Relaxed crystal structures

MnGe3O8 (Immm), relaxed in r2SCAN:
{"group": "Immm", "cell": {"a": 6.223, "b": 6.233, "c": 5.75}, "sites": [["Mn", "2a", 0, 0, 0], ["Ge", "2c", 0.5, 0.5, 0], ["Ge", "4j", 0.5, 0, 0.2507], ["O", "4e", 0.3062, 0, 0], ["O", "4f", 0.1941, 0.5, 0], ["O", "8l", 0, 0.1941, 0.2508]]}

Ge3SiO8 (Immm), relaxed in r2SCAN:
{"group": "Immm", "cell": {"a": 6.15, "b": 6.169, "c": 5.642}, "sites": [["Si", "2a", 0, 0, 0], ["Ge", "2c", 0.5, 0.5, 0], ["Ge", "4j", 0.5, 0, 0.2502], ["O", "4e", 0.3004, 0, 0], ["O", "4f", 0.1965, 0.5, 0], ["O", "8l", 0, 0.1896, 0.2383]]}

Sn3GeO8 (Cmmm), relaxed in r2SCAN:
{"group": "Cmmm", "cell": {"a": 6.592, "b": 6.621, "c": 6.245}, "sites": [["Ge", "2a", 0, 0, 0], ["Sn", "2d", 0, 0, 0.5], ["Sn", "4l", 0, 0.5, 0.2433], ["O", "4g", 0.2913, 0, 0], ["O", "4h", 0.3071, 0, 0.5], ["O", "8n", 0, 0.1879, 0.2336]]}

HfSn3O8 (Cmmm), relaxed in r2SCAN:
{"group": "Cmmm", "cell": {"a": 6.775, "b": 6.752, "c": 6.417}, "sites": [["Hf", "2a", 0, 0, 0], ["Sn", "2d", 0, 0, 0.5], ["Sn", "4l", 0, 0.5, 0.2509], ["O", "4g", 0.3071, 0, 0], ["O", "4h", 0.3047, 0, 0.5], ["O", "8n", 0, 0.1954, 0.2513]]}

LiAs3O8 (Cmmm), relaxed in r2SCAN:
{"group": "Cmmm", "cell": {"a": 6.459, "b": 5.995, "c": 5.643}, "sites": [["Li", "2a", 0, 0, 0], ["As", "2d", 0, 0, 0.5], ["As", "4l", 0, 0.5, 0.2429], ["O", "4g", 0.3169, 0, 0], ["O", "4h", 0.3073, 0, 0.5], ["O", "8n", 0, 0.1978, 0.2631]]}

Ge3SiO8 (P32), relaxed in r2SCAN:
{"group": "P3_2", "cell": {"a": 9.939, "c": 5.61}, "sites": [["Si", "3a", 0.2372, 0.506, 0.667], ["Ge", "3a", 0.2253, -0.0132, 0.6659], ["Ge", "3a", 0.728, 0.0082, 0.6534], ["Ge", "3a", 0.7198, 0.4993, 0.665], ["O", "3a", 0.1937, 0.1353, 0.76], ["O", "3a", 0.7041, 0.1624, 0.7456], ["O", "3a", 0.2132, 0.6426, 0.7781], ["O", "3a", 0.6899, 0.6504, 0.7534], ["O", "3a", 0.0459, 0.835, 0.5757], ["O", "3a", 0.5532, 0.8603, 0.5446], ["O", "3a", 0.5408, 0.3443, 0.576], ["O", "3a", 0.0709, 0.3688, 0.5701]]}
